Relaxed structures: I4/mmm Ba2HfS4(001) on Pnna GeAsSe(001)

2 cells of Ba2HfS4(001) on 1 of GeAsSe(001), with [010] along [100]; the film is strained by +3.5% and +3.4% in the plane and −1.6% along its normal. The learned potential PET-MAD placed the film on the substrate, for up to three pairs of terminations. DFT then relaxed up to 6 Å on each side of the interface, with the rest of the substrate held and the rest of the film rigid, and the same atoms of each slab alone.

The interface (16 As, 12 Ba, 16 Ge, 6 Hf, 24 S and 16 Se atoms), relaxed in r2SCAN+rVV10:
90
Lattice="5.0911 0 0 0 10.1889 0 0 0 57.6" pbc="T T F"
Se 4.739 1.583 6.69
Se 2.9 8.609 6.688
As 2.148 4.232 6.966
As 0.402 5.965 6.964
Ge 3.823 0 8.172
Ge 1.03 2.556 8.364
Ge 1.521 7.64 8.366
Ge 3.821 5.096 8.569
As 2.145 0.879 9.764
As 0.406 9.315 9.77
Se 4.718 3.491 10.044
Se 2.925 6.698 10.044
Se 2.181 3.502 12.667
Se 0.365 6.687 12.667
As 4.691 0.873 12.902
As 2.945 9.316 12.902
Ge 1.273 5.094 14.153
Ge 3.595 2.547 14.328
Ge 4.041 7.642 14.328
Ge 1.273 0 14.504
As 4.691 4.222 15.755
As 2.945 5.967 15.755
Se 2.181 1.592 15.99
Se 0.365 8.597 15.99
Se 4.726 1.592 18.588
Se 2.91 8.597 18.588
As 2.146 4.222 18.823
As 0.4 5.967 18.823
Ge 3.818 0 20.074
Ge 1.05 2.547 20.25
Ge 1.496 7.642 20.25
Ge 3.818 5.094 20.425
As 2.146 0.873 21.676
As 0.4 9.316 21.676
Se 4.726 3.502 21.911
Se 2.91 6.687 21.911
Se 2.185 3.519 24.522
Se 0.38 6.749 24.569
As 4.699 0.895 24.745
As 2.953 9.345 24.847
Ge 1.329 5.136 26.009
Ge 3.645 2.586 26.167
Ge 4.087 7.677 26.257
Ge 1.247 0.082 26.398
As 4.75 4.245 27.61
As 2.992 5.97 27.635
Se 2.229 1.667 27.861
Se 0.383 8.678 27.938
S 0.045 1.54 30.409
S 0.077 6.455 30.377
Ba 2.858 9.349 30.701
Ba 2.712 4.147 30.811
S 0.175 9.181 32.839
Hf 0.167 1.564 32.881
S 2.688 1.552 32.905
S 0.157 4.09 32.939
Hf 0.152 6.654 32.869
S 2.686 6.673 32.877
Ba 2.675 4.075 35.061
Ba 2.675 9.169 35.061
S 0.129 1.528 35.418
S 0.129 6.623 35.418
S 2.675 4.075 38.114
S 2.675 9.17 38.114
Ba 0.129 1.527 38.473
Ba 0.129 6.622 38.473
S 2.674 1.528 40.637
S 0.129 4.074 40.637
Hf 2.675 4.076 40.636
S 2.674 6.622 40.637
S 0.129 9.169 40.637
Hf 2.675 9.17 40.636
Ba 0.129 1.528 42.8
Ba 0.129 6.622 42.8
S 2.675 4.076 43.158
S 2.675 9.17 43.158
S 0.129 1.528 45.854
S 0.129 6.623 45.854
Ba 2.674 4.075 46.213
Ba 2.674 9.169 46.213
Hf 0.134 1.528 48.419
S 2.678 1.526 48.379
S 0.137 4.074 48.379
Hf 0.134 6.622 48.419
S 2.678 6.621 48.379
S 0.137 9.168 48.379
Ba 2.685 4.074 50.435
Ba 2.685 9.169 50.435
S 0.12 1.524 50.899
S 0.12 6.618 50.899

The strained slab of I4/mmm Ba2HfS4(001) alone (12 Ba, 6 Hf and 24 S atoms), relaxed in r2SCAN+rVV10:
42
Lattice="5.0911 0 0 0 10.1889 0 0 0 33.6" pbc="T T F"
S 0.135 1.526 6.533
S 0.136 6.618 6.533
Ba 2.693 4.095 6.976
Ba 2.697 9.19 6.977
Hf 0.143 1.538 9.02
Hf 0.143 6.632 9.02
S 2.688 1.539 9.054
S 0.145 4.083 9.054
S 2.688 6.634 9.054
S 0.145 9.178 9.053
Ba 2.687 4.082 11.224
Ba 2.687 9.176 11.224
S 0.142 1.535 11.581
S 0.142 6.63 11.581
S 2.688 4.082 14.278
S 2.688 9.177 14.278
Ba 0.141 1.534 14.636
Ba 0.141 6.629 14.636
S 2.687 1.535 16.8
S 0.142 4.081 16.8
Hf 2.688 4.082 16.799
S 2.687 6.629 16.8
S 0.142 9.175 16.8
Hf 2.688 9.177 16.799
Ba 0.142 1.535 18.964
Ba 0.142 6.629 18.964
S 2.687 4.082 19.321
S 2.687 9.177 19.321
S 0.142 1.535 22.018
S 0.142 6.629 22.018
Ba 2.687 4.081 22.376
Ba 2.687 9.176 22.376
S 2.69 1.533 24.542
S 0.15 4.08 24.542
S 2.69 6.627 24.542
S 0.15 9.175 24.542
Hf 0.146 1.535 24.582
Hf 0.146 6.629 24.582
Ba 2.697 4.081 26.598
Ba 2.697 9.175 26.598
S 0.133 1.531 27.062
S 0.133 6.625 27.062
